Relaxed structures from a DFT study of HCO adsorbed on Rh(111) precovered with 7.9 O per nm²

They can include metastable forms and reference structures, such as a clean host or a free molecule. Learned potentials proposed many of the starting structures, and made any amorphous part.

A slab (CHO9Rh64), relaxed in rev-vdW-DF2 with the first 32 atoms held:
75
Lattice="10.7803 0 0 -5.3901 9.336 0 0 0 22.5" pbc="T T F"
Rh 0 1.556 6
Rh 2.695 1.556 6
Rh 5.39 1.556 6
Rh 8.085 1.556 6
Rh -1.347 3.89 6
Rh 1.347 3.89 6
Rh 4.043 3.89 6
Rh 6.738 3.89 6
Rh -2.695 6.224 6
Rh 0 6.224 6
Rh 2.695 6.224 6
Rh 5.39 6.224 6
Rh -4.043 8.558 6
Rh -1.348 8.558 6
Rh 1.348 8.558 6
Rh 4.043 8.558 6
Rh 1.347 0.778 8.2
Rh 4.043 0.778 8.2
Rh 6.738 0.778 8.2
Rh 9.433 0.778 8.2
Rh 0 3.112 8.2
Rh 2.695 3.112 8.2
Rh 5.39 3.112 8.2
Rh 8.085 3.112 8.2
Rh -1.347 5.446 8.2
Rh 1.347 5.446 8.2
Rh 4.043 5.446 8.2
Rh 6.738 5.446 8.2
Rh -2.695 7.78 8.2
Rh 0 7.78 8.2
Rh 2.695 7.78 8.2
Rh 5.39 7.78 8.2
Rh 5.386 0.001 10.337
Rh 0.005 0.007 10.364
Rh 1.351 2.344 10.362
Rh 4.037 2.324 10.361
Rh 6.748 2.322 10.381
Rh 9.434 2.324 10.366
Rh -2.684 4.667 10.372
Rh 0.009 4.675 10.38
Rh 2.688 4.669 10.361
Rh 5.385 4.663 10.374
Rh -4.036 7.005 10.374
Rh -1.345 7 10.385
Rh 1.347 7.016 10.36
Rh 4.047 6.98 10.386
Rh -2.689 9.329 10.424
Rh 2.707 9.315 10.377
Rh 8.075 1.588 12.549
Rh -1.37 3.869 12.54
Rh 6.722 3.861 12.55
Rh 2.656 6.249 12.547
Rh 5.387 1.591 12.552
Rh 4.053 3.881 12.558
Rh -4.099 8.547 12.634
Rh -0.042 1.577 12.68
Rh 2.703 1.572 12.65
Rh -2.701 6.194 12.65
Rh 5.316 6.158 12.66
Rh -0.009 6.252 12.651
Rh -1.366 8.564 12.668
Rh 1.362 8.609 12.677
Rh 3.966 8.562 12.651
Rh 1.345 3.937 12.997
O 5.348 0.147 13.859
O 1.356 0.751 13.851
O -0.235 3.119 13.931
O 2.909 3.101 13.935
O 6.728 5.315 13.87
O -1.391 6.984 13.896
O 5.318 7.742 13.869
O 1.412 5.673 13.954
C 2.709 9.036 14.264
O 8.099 0.936 14.554
H 2.696 8.303 15.095

A slab (CHO9Rh64), relaxed in rev-vdW-DF2 with the first 32 atoms held:
75
Lattice="10.7803 0 0 -5.3901 9.336 0 0 0 22.5" pbc="T T F"
Rh 0 1.556 6
Rh 2.695 1.556 6
Rh 5.39 1.556 6
Rh 8.085 1.556 6
Rh -1.347 3.89 6
Rh 1.347 3.89 6
Rh 4.043 3.89 6
Rh 6.738 3.89 6
Rh -2.695 6.224 6
Rh 0 6.224 6
Rh 2.695 6.224 6
Rh 5.39 6.224 6
Rh -4.043 8.558 6
Rh -1.348 8.558 6
Rh 1.348 8.558 6
Rh 4.043 8.558 6
Rh 1.347 0.778 8.2
Rh 4.043 0.778 8.2
Rh 6.738 0.778 8.2
Rh 9.433 0.778 8.2
Rh 0 3.112 8.2
Rh 2.695 3.112 8.2
Rh 5.39 3.112 8.2
Rh 8.085 3.112 8.2
Rh -1.347 5.446 8.2
Rh 1.347 5.446 8.2
Rh 4.043 5.446 8.2
Rh 6.738 5.446 8.2
Rh -2.695 7.78 8.2
Rh 0 7.78 8.2
Rh 2.695 7.78 8.2
Rh 5.39 7.78 8.2
Rh 4.039 2.331 10.349
Rh -2.694 4.665 10.349
Rh 1.348 7.005 10.336
Rh 0.009 0.004 10.391
Rh 5.38 0.013 10.38
Rh 1.353 2.336 10.369
Rh 6.743 2.334 10.36
Rh 9.43 2.333 10.352
Rh 0.01 4.673 10.415
Rh 2.698 4.657 10.393
Rh 5.387 4.67 10.4
Rh -4.034 7.003 10.37
Rh -1.341 7.003 10.397
Rh 4.036 6.991 10.354
Rh -2.693 9.335 10.373
Rh 2.694 9.31 10.392
Rh 8.091 1.539 12.531
Rh -0.048 1.592 12.53
Rh -2.694 6.191 12.532
Rh 2.683 1.506 12.636
Rh 5.423 1.603 12.553
Rh 2.706 6.205 12.567
Rh 5.328 6.283 12.561
Rh -1.383 8.595 12.63
Rh -1.412 3.914 12.672
Rh 4.099 3.911 12.682
Rh 6.753 3.94 12.681
Rh 0.017 6.314 12.672
Rh -4.072 8.558 12.676
Rh 1.378 8.624 12.662
Rh 3.997 8.566 12.668
Rh 1.299 3.896 12.821
O -0.135 2.989 13.895
O 5.455 3.049 13.885
O 2.75 3.055 13.867
O -2.712 4.803 13.927
O 1.418 5.578 13.893
O 5.356 7.736 13.915
O -0.03 7.893 13.896
O -2.723 9.324 13.933
C 2.668 9.054 14.273
O 8.089 0.959 14.544
H 2.653 8.336 15.117

A slab (CHO9Rh64), relaxed in rev-vdW-DF2 with the first 32 atoms held:
75
Lattice="10.7803 0 0 -5.3901 9.336 0 0 0 22.5" pbc="T T F"
Rh 0 1.556 6
Rh 2.695 1.556 6
Rh 5.39 1.556 6
Rh 8.085 1.556 6
Rh -1.347 3.89 6
Rh 1.347 3.89 6
Rh 4.043 3.89 6
Rh 6.738 3.89 6
Rh -2.695 6.224 6
Rh 0 6.224 6
Rh 2.695 6.224 6
Rh 5.39 6.224 6
Rh -4.043 8.558 6
Rh -1.348 8.558 6
Rh 1.348 8.558 6
Rh 4.043 8.558 6
Rh 1.347 0.778 8.2
Rh 4.043 0.778 8.2
Rh 6.738 0.778 8.2
Rh 9.433 0.778 8.2
Rh 0 3.112 8.2
Rh 2.695 3.112 8.2
Rh 5.39 3.112 8.2
Rh 8.085 3.112 8.2
Rh -1.347 5.446 8.2
Rh 1.347 5.446 8.2
Rh 4.043 5.446 8.2
Rh 6.738 5.446 8.2
Rh -2.695 7.78 8.2
Rh 0 7.78 8.2
Rh 2.695 7.78 8.2
Rh 5.39 7.78 8.2
Rh 8.085 4.662 10.338
Rh 0.001 0.01 10.367
Rh -1.345 2.338 10.352
Rh 1.365 2.337 10.419
Rh 4.053 2.32 10.355
Rh 6.748 2.327 10.389
Rh 0.019 4.673 10.384
Rh 2.697 4.67 10.353
Rh 5.383 4.673 10.356
Rh -4.036 7.008 10.393
Rh -1.358 7.001 10.37
Rh 1.342 7.006 10.395
Rh 4.04 6.998 10.368
Rh -2.692 9.334 10.389
Rh -0.003 9.334 10.367
Rh 2.699 9.324 10.399
Rh 4.027 3.888 12.512
Rh 6.715 3.908 12.524
Rh 4.028 8.496 12.54
Rh -0.021 1.584 12.551
Rh 8.119 1.558 12.64
Rh 1.374 3.913 12.571
Rh -0.012 6.234 12.609
Rh 2.68 1.559 12.693
Rh 5.407 1.624 12.672
Rh -1.319 3.833 12.651
Rh -2.714 6.168 12.69
Rh 2.663 6.178 12.678
Rh 5.331 6.208 12.695
Rh -1.412 8.539 12.679
Rh -4.089 8.579 12.672
Rh 1.35 8.582 12.679
O 6.772 0.829 13.898
O -1.278 2.273 13.914
O 4.018 2.478 13.876
O 6.666 5.322 13.871
O -1.302 5.383 13.867
O 0.011 7.768 13.873
O 5.279 7.821 13.901
O -2.755 9.327 13.923
C 2.328 5.522 14.475
O 1.696 4.466 14.642
H 2.683 6.082 15.367

A slab (CHO9Rh64), relaxed in rev-vdW-DF2 with the first 32 atoms held:
75
Lattice="10.7803 0 0 -5.3901 9.336 0 0 0 22.5" pbc="T T F"
Rh 0 1.556 6
Rh 2.695 1.556 6
Rh 5.39 1.556 6
Rh 8.085 1.556 6
Rh -1.347 3.89 6
Rh 1.347 3.89 6
Rh 4.043 3.89 6
Rh 6.738 3.89 6
Rh -2.695 6.224 6
Rh 0 6.224 6
Rh 2.695 6.224 6
Rh 5.39 6.224 6
Rh -4.043 8.558 6
Rh -1.348 8.558 6
Rh 1.348 8.558 6
Rh 4.043 8.558 6
Rh 1.347 0.778 8.2
Rh 4.043 0.778 8.2
Rh 6.738 0.778 8.2
Rh 9.433 0.778 8.2
Rh 0 3.112 8.2
Rh 2.695 3.112 8.2
Rh 5.39 3.112 8.2
Rh 8.085 3.112 8.2
Rh -1.347 5.446 8.2
Rh 1.347 5.446 8.2
Rh 4.043 5.446 8.2
Rh 6.738 5.446 8.2
Rh -2.695 7.78 8.2
Rh 0 7.78 8.2
Rh 2.695 7.78 8.2
Rh 5.39 7.78 8.2
Rh -0.002 4.674 10.347
Rh 0.016 9.329 10.34
Rh 0 0.016 10.354
Rh -1.346 2.336 10.416
Rh 1.361 2.345 10.387
Rh 4.044 2.336 10.368
Rh 6.748 2.33 10.384
Rh -2.686 4.66 10.364
Rh 2.682 4.662 10.36
Rh 5.396 4.665 10.356
Rh -4.035 7.002 10.392
Rh -1.346 7.013 10.404
Rh 1.348 6.997 10.39
Rh 4.039 6.993 10.373
Rh -2.694 9.328 10.367
Rh 2.709 9.328 10.364
Rh 5.397 1.6 12.526
Rh 4.032 8.593 12.541
Rh 8.061 1.548 12.581
Rh -0.026 1.573 12.628
Rh 6.738 3.824 12.584
Rh 4.019 3.868 12.577
Rh -2.684 6.293 12.64
Rh 2.679 6.258 12.634
Rh -1.302 8.599 12.599
Rh 2.757 1.609 12.663
Rh -1.38 3.896 12.675
Rh 1.333 3.899 12.712
Rh 5.371 6.214 12.726
Rh 0.006 6.344 12.674
Rh -4.035 8.551 12.655
Rh 1.412 8.61 12.658
O 1.374 0.799 13.827
O 3.991 5.34 13.849
O 6.787 5.329 13.822
O 4.173 0.783 13.87
O -0.062 3.079 13.884
O -1.358 5.53 13.86
O 1.346 5.541 13.877
O 5.292 7.881 13.856
C 1.754 9.226 14.463
O 7.734 0.966 14.658
H 1.431 8.623 15.34

A slab (CHO9Rh64), relaxed in rev-vdW-DF2 with the first 32 atoms held:
75
Lattice="10.7803 0 0 -5.3901 9.336 0 0 0 22.5" pbc="T T F"
Rh 0 1.556 6
Rh 2.695 1.556 6
Rh 5.39 1.556 6
Rh 8.085 1.556 6
Rh -1.347 3.89 6
Rh 1.347 3.89 6
Rh 4.043 3.89 6
Rh 6.738 3.89 6
Rh -2.695 6.224 6
Rh 0 6.224 6
Rh 2.695 6.224 6
Rh 5.39 6.224 6
Rh -4.043 8.558 6
Rh -1.348 8.558 6
Rh 1.348 8.558 6
Rh 4.043 8.558 6
Rh 1.347 0.778 8.2
Rh 4.043 0.778 8.2
Rh 6.738 0.778 8.2
Rh 9.433 0.778 8.2
Rh 0 3.112 8.2
Rh 2.695 3.112 8.2
Rh 5.39 3.112 8.2
Rh 8.085 3.112 8.2
Rh -1.347 5.446 8.2
Rh 1.347 5.446 8.2
Rh 4.043 5.446 8.2
Rh 6.738 5.446 8.2
Rh -2.695 7.78 8.2
Rh 0 7.78 8.2
Rh 2.695 7.78 8.2
Rh 5.39 7.78 8.2
Rh 5.394 0.003 10.34
Rh 1.352 2.337 10.35
Rh 9.42 2.331 10.332
Rh 0.015 0.006 10.353
Rh 4.045 2.343 10.362
Rh 6.74 2.331 10.379
Rh -2.689 4.669 10.37
Rh 0.01 4.669 10.382
Rh 2.684 4.664 10.372
Rh 5.378 4.668 10.392
Rh -1.339 7 10.374
Rh 1.359 7.009 10.387
Rh 4.042 6.984 10.401
Rh 6.737 6.994 10.369
Rh -2.672 9.318 10.413
Rh 2.708 9.313 10.381
Rh 2.665 1.536 12.545
Rh -0.045 1.582 12.548
Rh 5.39 1.592 12.544
Rh 8.061 1.592 12.538
Rh -1.369 3.848 12.555
Rh 6.753 3.855 12.572
Rh -2.66 6.215 12.618
Rh -0.026 6.255 12.619
Rh -4.082 8.672 12.565
Rh 4.054 3.843 12.691
Rh 2.644 6.253 12.659
Rh -1.399 8.591 12.674
Rh 1.375 8.6 12.691
Rh 4.004 8.608 12.651
Rh 5.437 6.25 12.776
Rh 1.308 3.877 12.973
O 5.348 0.149 13.855
O 2.782 2.907 13.931
O -0.219 2.992 13.91
O 6.851 5.315 13.878
O 4 5.448 13.862
O -1.372 7.004 13.893
O 5.453 7.959 13.893
O 1.281 5.613 13.951
C 2.728 9.064 14.264
O 8.104 0.965 14.55
H 2.734 8.337 15.101

A slab (CHO9Rh64), relaxed in rev-vdW-DF2 with the first 32 atoms held:
75
Lattice="10.7803 0 0 -5.3901 9.336 0 0 0 22.5" pbc="T T F"
Rh 0 1.556 6
Rh 2.695 1.556 6
Rh 5.39 1.556 6
Rh 8.085 1.556 6
Rh -1.347 3.89 6
Rh 1.347 3.89 6
Rh 4.043 3.89 6
Rh 6.738 3.89 6
Rh -2.695 6.224 6
Rh 0 6.224 6
Rh 2.695 6.224 6
Rh 5.39 6.224 6
Rh -4.043 8.558 6
Rh -1.348 8.558 6
Rh 1.348 8.558 6
Rh 4.043 8.558 6
Rh 1.347 0.778 8.2
Rh 4.043 0.778 8.2
Rh 6.738 0.778 8.2
Rh 9.433 0.778 8.2
Rh 0 3.112 8.2
Rh 2.695 3.112 8.2
Rh 5.39 3.112 8.2
Rh 8.085 3.112 8.2
Rh -1.347 5.446 8.2
Rh 1.347 5.446 8.2
Rh 4.043 5.446 8.2
Rh 6.738 5.446 8.2
Rh -2.695 7.78 8.2
Rh 0 7.78 8.2
Rh 2.695 7.78 8.2
Rh 5.39 7.78 8.2
Rh -2.696 4.668 10.335
Rh -0.006 9.329 10.34
Rh 0.006 0.016 10.358
Rh 2.691 0 10.36
Rh 8.107 -0.001 10.388
Rh 1.357 2.343 10.353
Rh 4.044 2.331 10.408
Rh 6.725 2.333 10.399
Rh 9.429 2.336 10.393
Rh -0.007 4.664 10.375
Rh 2.685 4.659 10.356
Rh 5.395 4.657 10.357
Rh -1.35 7.008 10.403
Rh 1.352 7.004 10.382
Rh 4.047 7.005 10.392
Rh 6.733 7 10.375
Rh 0.01 1.574 12.525
Rh 8.115 1.519 12.642
Rh 4.066 3.89 12.598
Rh 5.38 6.243 12.589
Rh 0.01 6.327 12.637
Rh 2.689 6.264 12.636
Rh 1.362 8.55 12.574
Rh -1.405 8.578 12.591
Rh 4.064 8.588 12.588
Rh 2.661 1.6 12.667
Rh 5.351 1.556 12.685
Rh -1.362 3.914 12.654
Rh 1.331 3.872 12.674
Rh 6.725 3.861 12.708
Rh -2.713 6.316 12.659
Rh -4.114 8.568 12.658
O 4.038 5.425 13.831
O -1.329 5.537 13.84
O 3.971 0.712 13.893
O 6.758 0.679 13.857
O 1.233 2.283 13.914
O 8.128 3.055 13.871
O 1.341 5.491 13.858
O 6.714 5.515 13.854
C -4.814 8.589 14.463
O 4.74 8.612 14.655
H -4.129 8.584 15.339

A slab (O8Rh64), relaxed in rev-vdW-DF2 with the first 32 atoms held:
72
Lattice="10.7803 0 0 -5.3901 9.336 0 0 0 22.5" pbc="T T F"
Rh 0 1.556 6
Rh 2.695 1.556 6
Rh 5.39 1.556 6
Rh 8.085 1.556 6
Rh -1.347 3.89 6
Rh 1.347 3.89 6
Rh 4.043 3.89 6
Rh 6.738 3.89 6
Rh -2.695 6.224 6
Rh 0 6.224 6
Rh 2.695 6.224 6
Rh 5.39 6.224 6
Rh -4.043 8.558 6
Rh -1.348 8.558 6
Rh 1.348 8.558 6
Rh 4.043 8.558 6
Rh 1.347 0.778 8.2
Rh 4.043 0.778 8.2
Rh 6.738 0.778 8.2
Rh 9.433 0.778 8.2
Rh 0 3.112 8.2
Rh 2.695 3.112 8.2
Rh 5.39 3.112 8.2
Rh 8.085 3.112 8.2
Rh -1.347 5.446 8.2
Rh 1.347 5.446 8.2
Rh 4.043 5.446 8.2
Rh 6.738 5.446 8.2
Rh -2.695 7.78 8.2
Rh 0 7.78 8.2
Rh 2.695 7.78 8.2
Rh 5.39 7.78 8.2
Rh 2.7 0.004 10.35
Rh -2.693 4.666 10.335
Rh -0.003 9.332 10.338
Rh 0.002 0.015 10.351
Rh 8.084 0.009 10.36
Rh -1.349 2.339 10.397
Rh 1.356 2.346 10.361
Rh 4.044 2.335 10.41
Rh 6.725 2.339 10.402
Rh -0.005 4.662 10.375
Rh 2.688 4.657 10.36
Rh 5.396 4.655 10.364
Rh -1.343 7.005 10.397
Rh 1.353 7 10.384
Rh 4.043 6.995 10.381
Rh 6.737 6.997 10.379
Rh -4.096 8.559 12.505
Rh 4.084 8.594 12.522
Rh 0.011 1.534 12.563
Rh 4.074 3.895 12.601
Rh -2.699 6.323 12.647
Rh 0.011 6.327 12.638
Rh 2.699 6.273 12.639
Rh 5.363 6.283 12.634
Rh -1.395 8.584 12.584
Rh 1.377 8.552 12.568
Rh 8.126 1.516 12.653
Rh 2.661 1.598 12.673
Rh 5.357 1.558 12.684
Rh -1.362 3.912 12.662
Rh 1.331 3.866 12.674
Rh 6.723 3.869 12.704
O 4.037 5.425 13.845
O -1.33 5.542 13.841
O 6.723 5.534 13.842
O 3.975 0.71 13.887
O 6.764 0.675 13.857
O 1.228 2.277 13.914
O 8.123 3.062 13.874
O 1.345 5.488 13.851
